Relaxed structures from a DFT study of the bcc Mo(110) / 3 atomic planes of Ta-terminated rock-salt TaN(111) / fcc Cu(111) junction

They can include metastable forms and reference structures, such as a clean host or a free molecule. Learned potentials proposed many of the starting structures, and made any amorphous part.

The stack (Cu61Mo50N9Ta18), relaxed in r2SCAN under constraints:
138
Lattice="5.1942 0 0 -2.5575 13.4716 0 0 0 38" pbc="T T F"
Mo 3.768 0.674 6.5
Mo 0.915 2.021 6.5
Mo 3.256 3.368 6.5
Mo 0.403 4.715 6.5
Mo 2.745 6.062 6.5
Mo -0.108 7.409 6.5
Mo 2.233 8.757 6.5
Mo -0.62 10.104 6.5
Mo 1.722 11.451 6.5
Mo -1.131 12.798 6.5
Mo 0 0 8.732
Mo 2.341 1.347 8.732
Mo -0.511 2.694 8.732
Mo 1.83 4.041 8.732
Mo -1.023 5.389 8.732
Mo 1.318 6.736 8.732
Mo -1.535 8.083 8.732
Mo 0.807 9.43 8.732
Mo -2.046 10.777 8.732
Mo 0.295 12.124 8.732
Mo 3.781 0.666 10.976
Mo 0.928 2.01 10.963
Mo 3.264 3.356 10.954
Mo 0.405 4.711 10.955
Mo 2.741 6.068 10.956
Mo -0.115 7.42 10.958
Mo 2.224 8.766 10.968
Mo -0.626 10.11 10.978
Mo 1.722 11.453 10.979
Mo -1.123 12.794 10.979
Mo 4.162 5.39 13.148
Mo 2.37 1.336 13.2
Mo -0.486 2.686 13.182
Mo 1.839 4.042 13.159
Mo 1.296 6.74 13.17
Mo 3.632 8.095 13.193
Mo 0.784 9.447 13.207
Mo 3.139 10.79 13.227
Mo 0.303 12.13 13.237
Mo -2.536 13.468 13.225
Mo 1.054 2.036 15.412
Mo 3.355 3.362 15.368
Mo 0.418 4.708 15.397
Mo 2.676 6.063 15.398
Mo -0.224 7.41 15.389
Mo 2.112 8.751 15.416
Mo 3.89 0.702 15.463
Mo -0.705 10.09 15.46
Mo 1.705 11.45 15.479
Mo -1.072 12.816 15.483
Ta 0.479 9.183 17.75
Ta 0.17 0.101 17.785
Ta 2.69 1.583 17.772
Ta 0.108 3.092 17.778
Ta 2.819 4.613 17.768
Ta 0.391 6.144 17.764
Ta 3.078 7.674 17.75
Ta 3.004 10.658 17.766
Ta 0.317 12.123 17.77
N 1.296 7.644 19.042
N 3.643 3.086 19.135
N 1.115 4.545 19.127
N 3.792 6.078 19.051
N -1.314 9.126 19.092
N 1.256 10.628 19.144
N -1.417 12.121 19.143
N 3.694 0.125 19.17
N 1.06 1.636 19.156
Ta -0.614 4.594 20.433
Ta 2.043 6.106 20.395
Ta -0.442 7.565 20.365
Ta -0.511 10.61 20.434
Ta 1.962 0.139 20.453
Ta 4.548 1.635 20.458
Ta 1.996 3.107 20.54
Ta 2.147 9.091 20.487
Ta 2.071 12.087 20.534
Cu 2.656 4.801 22.6
Cu 3.513 6.821 22.557
Cu 1.257 7.701 22.574
Cu -0.9 8.874 22.553
Cu 0.468 0.895 22.667
Cu 2.953 1.14 22.701
Cu 4.226 3.12 22.678
Cu 0.329 5.396 22.689
Cu 0.756 10.357 22.677
Cu 2.98 10.657 22.678
Cu -0.731 12.366 22.717
Cu 1.335 3.004 22.999
Cu 1.622 12.606 22.967
Cu 2.93 8.45 24.615
Cu 1.73 6.193 24.669
Cu 0.362 8.447 24.734
Cu -0.824 10.661 24.738
Cu 4.342 1.671 24.768
Cu 2.955 3.874 24.825
Cu -0.902 6.192 24.773
Cu -2.106 12.903 24.844
Cu 1.712 1.628 24.893
Cu 0.298 4.006 24.869
Cu 1.759 10.726 24.856
Cu 0.386 12.955 24.93
Cu 4.3 0.198 26.843
Cu 3.008 2.436 26.843
Cu 0.391 2.457 26.836
Cu 1.684 4.715 26.815
Cu 4.255 4.715 26.846
Cu 0.404 6.931 26.787
Cu 2.982 6.952 26.775
Cu -0.917 9.158 26.783
Cu 1.696 9.154 26.789
Cu -2.154 11.403 26.842
Cu 0.411 11.393 26.846
Cu 1.674 0.191 26.894
Cu 0.372 0.938 28.847
Cu 2.969 0.938 28.847
Cu 1.677 3.184 28.847
Cu 4.274 3.184 28.847
Cu 0.385 5.429 28.847
Cu 2.982 5.429 28.847
Cu -0.907 7.674 28.847
Cu 1.69 7.674 28.847
Cu 0.398 9.92 28.847
Cu 2.996 9.92 28.847
Cu -0.894 12.165 28.847
Cu 1.704 12.165 28.847
Cu 1.67 1.685 30.872
Cu 4.267 1.685 30.872
Cu 0.378 3.93 30.872
Cu 2.975 3.93 30.872
Cu -0.914 6.176 30.872
Cu 1.683 6.176 30.872
Cu 0.391 8.421 30.872
Cu 2.988 8.421 30.872
Cu -0.901 10.666 30.872
Cu 1.696 10.666 30.872
Cu -2.193 12.911 30.872
Cu 0.404 12.911 30.872

One of the parted halves (Mo50), relaxed in r2SCAN with the first 20 atoms held:
50
Lattice="5.1942 0 0 -2.5575 13.4716 0 0 0 38" pbc="T T F"
Mo 3.768 0.674 6.5
Mo 0.915 2.021 6.5
Mo 3.256 3.368 6.5
Mo 0.403 4.715 6.5
Mo 2.745 6.062 6.5
Mo -0.108 7.409 6.5
Mo 2.233 8.757 6.5
Mo -0.62 10.104 6.5
Mo 1.722 11.451 6.5
Mo -1.131 12.798 6.5
Mo 0 0 8.732
Mo 2.341 1.347 8.732
Mo -0.511 2.694 8.732
Mo 1.83 4.041 8.732
Mo -1.023 5.389 8.732
Mo 1.318 6.736 8.732
Mo -1.535 8.083 8.732
Mo 0.807 9.43 8.732
Mo -2.046 10.777 8.732
Mo 0.295 12.124 8.732
Mo 3.768 0.674 10.965
Mo 0.915 2.021 10.965
Mo 3.256 3.368 10.965
Mo 0.403 4.715 10.965
Mo 2.745 6.062 10.965
Mo -0.108 7.409 10.965
Mo 2.233 8.757 10.965
Mo -0.62 10.104 10.965
Mo 1.722 11.451 10.965
Mo -1.131 12.798 10.965
Mo 0 0 13.209
Mo 2.341 1.347 13.208
Mo -0.512 2.694 13.209
Mo 1.83 4.042 13.208
Mo -1.023 5.389 13.209
Mo 1.318 6.736 13.208
Mo -1.535 8.083 13.208
Mo 0.807 9.43 13.208
Mo -2.046 10.778 13.208
Mo 0.295 12.125 13.208
Mo 3.767 0.673 15.335
Mo 0.915 2.022 15.335
Mo 3.256 3.367 15.335
Mo 0.404 4.717 15.335
Mo 2.745 6.062 15.335
Mo -0.108 7.411 15.335
Mo 2.233 8.756 15.335
Mo -0.62 10.104 15.334
Mo 1.721 11.45 15.335
Mo -1.132 12.799 15.335

One of the parted halves (Cu60N9Ta18), relaxed in r2SCAN with the first 24 atoms held:
87
Lattice="5.1942 0 0 -2.5575 13.4716 0 0 0 38" pbc="T T F"
Cu 0.162 1.927 28.771
Cu 2.759 1.927 28.771
Cu 1.467 4.172 28.771
Cu 4.064 4.172 28.771
Cu 0.175 6.418 28.771
Cu 2.772 6.418 28.771
Cu -1.117 8.663 28.771
Cu 1.48 8.663 28.771
Cu 0.188 10.908 28.771
Cu 2.785 10.908 28.771
Cu -1.104 13.154 28.771
Cu 1.493 13.154 28.771
Cu 1.461 1.181 30.796
Cu 4.058 1.181 30.796
Cu 0.169 3.426 30.796
Cu 2.766 3.426 30.796
Cu 1.474 5.671 30.796
Cu 4.072 5.671 30.796
Cu 0.182 7.916 30.796
Cu 2.78 7.916 30.796
Cu -1.109 10.162 30.796
Cu 1.488 10.162 30.796
Cu 0.196 12.407 30.796
Cu 2.793 12.407 30.796
Ta 0.735 0.462 17.845
Ta 0.767 12.446 17.83
Ta 3.328 1.968 17.877
Ta 0.734 3.464 17.891
Ta 3.341 4.953 17.889
Ta 0.744 6.461 17.878
Ta 3.348 7.971 17.881
Ta 0.751 9.462 17.873
Ta -1.834 10.954 17.855
N -0.147 1.932 19.128
N 2.47 6.477 19.117
N -0.136 11.007 19.131
N 2.409 0.426 19.16
N 2.479 3.467 19.202
N -0.113 4.961 19.201
N -0.106 7.977 19.186
N 2.475 9.472 19.187
N 2.453 12.47 19.152
Ta 1.561 1.949 20.43
Ta 1.644 5.009 20.442
Ta -1.018 6.482 20.41
Ta 1.557 10.985 20.444
Ta 4.101 0.505 20.457
Ta 4.244 3.401 20.47
Ta 1.633 7.946 20.456
Ta -0.972 9.536 20.45
Ta -1.08 12.418 20.518
Cu 0.141 1.7 22.624
Cu 2.967 2.205 22.63
Cu 2.554 6.503 22.628
Cu 2.916 10.616 22.647
Cu 0.096 11.037 22.65
Cu 2.011 0.033 22.719
Cu 1.163 3.93 22.667
Cu 3.787 4.489 22.691
Cu 0.206 6.366 22.654
Cu -1.222 8.386 22.696
Cu 1.207 8.856 22.749
Cu 1.893 12.783 22.659
Cu 4.017 1.099 24.661
Cu 1.431 1.259 24.738
Cu -0.023 3.387 24.697
Cu 2.658 3.451 24.727
Cu 1.418 5.61 24.702
Cu 3.997 5.749 24.741
Cu 2.673 7.924 24.731
Cu -1.03 10.084 24.714
Cu 1.548 10.236 24.742
Cu -2.201 12.375 24.722
Cu 0.304 12.383 24.742
Cu 0.149 7.867 24.75
Cu 0.14 0.431 26.732
Cu 2.73 0.428 26.743
Cu 4.001 2.649 26.74
Cu 0.13 4.913 26.733
Cu 1.403 2.694 26.754
Cu 2.74 4.917 26.753
Cu 1.46 7.141 26.757
Cu -1.144 7.178 26.766
Cu 0.225 9.404 26.751
Cu 2.806 9.412 26.751
Cu -1.058 11.631 26.76
Cu 1.54 11.671 26.765

One of the parted halves (Mo50N9Ta18), relaxed in r2SCAN with the first 20 atoms held:
77
Lattice="5.1942 0 0 -2.5575 13.4716 0 0 0 38" pbc="T T F"
Mo 3.768 0.674 6.5
Mo 0.915 2.021 6.5
Mo 3.256 3.368 6.5
Mo 0.403 4.715 6.5
Mo 2.745 6.062 6.5
Mo -0.108 7.409 6.5
Mo 2.233 8.757 6.5
Mo -0.62 10.104 6.5
Mo 1.722 11.451 6.5
Mo -1.131 12.798 6.5
Mo 0 0 8.732
Mo 2.341 1.347 8.732
Mo -0.511 2.694 8.732
Mo 1.83 4.041 8.732
Mo -1.023 5.389 8.732
Mo 1.318 6.736 8.732
Mo -1.535 8.083 8.732
Mo 0.807 9.43 8.732
Mo -2.046 10.777 8.732
Mo 0.295 12.124 8.732
Mo 3.776 0.665 10.961
Mo 0.92 2.016 10.957
Mo 3.256 3.371 10.956
Mo 0.396 4.725 10.955
Mo 2.732 6.072 10.963
Mo -0.12 7.415 10.974
Mo 2.227 8.759 10.976
Mo -0.618 10.103 10.978
Mo 1.73 11.445 10.976
Mo -1.121 12.79 10.969
Mo 2.366 1.343 13.173
Mo -0.501 2.691 13.155
Mo 1.822 4.039 13.162
Mo 4.146 5.397 13.18
Mo 1.291 6.747 13.198
Mo 3.638 8.085 13.221
Mo 0.8 9.423 13.229
Mo -2.035 10.763 13.219
Mo 0.322 12.112 13.205
Mo -2.528 13.463 13.192
Mo 3.891 0.67 15.411
Mo 1.002 2.017 15.412
Mo 3.252 3.376 15.397
Mo 0.3 4.726 15.368
Mo 2.6 6.049 15.414
Mo 1.808 11.461 15.448
Mo -1.011 12.796 15.419
Mo -0.231 7.385 15.463
Mo 2.178 8.743 15.478
Mo -0.596 10.11 15.471
Ta 0.621 0.448 17.767
Ta 3.301 1.985 17.782
Ta 0.856 3.523 17.763
Ta 3.572 5.042 17.769
Ta 0.983 6.538 17.772
Ta 3.503 8 17.773
Ta 0.802 9.443 17.761
Ta -1.888 10.905 17.756
Ta 0.656 12.395 17.757
N 2.41 0.499 19.031
N -0.121 2.053 19.037
N 2.55 3.574 19.095
N -0.006 5.049 19.141
N 2.517 9.441 19.137
N -0.13 10.935 19.1
N 2.441 12.443 19.058
N 2.598 6.505 19.161
N -0.031 7.964 19.158
Ta 4.164 0.536 20.339
Ta 1.592 2.034 20.354
Ta 4.223 3.531 20.405
Ta 1.619 10.984 20.401
Ta -0.994 12.502 20.359
Ta 1.653 5.018 20.461
Ta -0.931 6.496 20.503
Ta 1.662 7.98 20.499
Ta -0.952 9.474 20.457

One of the parted halves (Cu60), relaxed in r2SCAN with the first 24 atoms held:
60
Lattice="5.1942 0 0 -2.5575 13.4716 0 0 0 38" pbc="T T F"
Cu 0.162 1.927 28.771
Cu 2.759 1.927 28.771
Cu 1.467 4.172 28.771
Cu 4.064 4.172 28.771
Cu 0.175 6.418 28.771
Cu 2.772 6.418 28.771
Cu -1.117 8.663 28.771
Cu 1.48 8.663 28.771
Cu 0.188 10.908 28.771
Cu 2.785 10.908 28.771
Cu -1.104 13.154 28.771
Cu 1.493 13.154 28.771
Cu 1.461 1.181 30.796
Cu 4.058 1.181 30.796
Cu 0.169 3.426 30.796
Cu 2.766 3.426 30.796
Cu 1.474 5.671 30.796
Cu 4.072 5.671 30.796
Cu 0.182 7.916 30.796
Cu 2.78 7.916 30.796
Cu -1.109 10.162 30.796
Cu 1.488 10.162 30.796
Cu 0.196 12.407 30.796
Cu 2.793 12.407 30.796
Cu 0.159 1.925 22.727
Cu 2.756 1.925 22.727
Cu 1.464 4.171 22.727
Cu 4.061 4.171 22.727
Cu 0.172 6.416 22.727
Cu 2.769 6.416 22.727
Cu -1.12 8.661 22.727
Cu 1.477 8.661 22.727
Cu 0.185 10.906 22.727
Cu 2.782 10.906 22.727
Cu -1.107 13.152 22.727
Cu 1.49 13.152 22.727
Cu 1.453 1.176 24.726
Cu 4.05 1.176 24.726
Cu 0.161 3.421 24.726
Cu 2.758 3.421 24.726
Cu 1.466 5.666 24.726
Cu 4.063 5.666 24.726
Cu 0.174 7.912 24.726
Cu 2.771 7.911 24.726
Cu -1.118 10.157 24.726
Cu 1.479 10.156 24.726
Cu 0.187 12.402 24.726
Cu 2.784 12.402 24.726
Cu 0.155 0.429 26.749
Cu 2.752 0.429 26.749
Cu 1.46 2.674 26.749
Cu 4.057 2.674 26.749
Cu 0.168 4.919 26.749
Cu 2.765 4.919 26.749
Cu -1.124 7.165 26.749
Cu 1.473 7.165 26.749
Cu 0.181 9.41 26.749
Cu 2.778 9.41 26.749
Cu -1.111 11.655 26.749
Cu 1.486 11.655 26.749
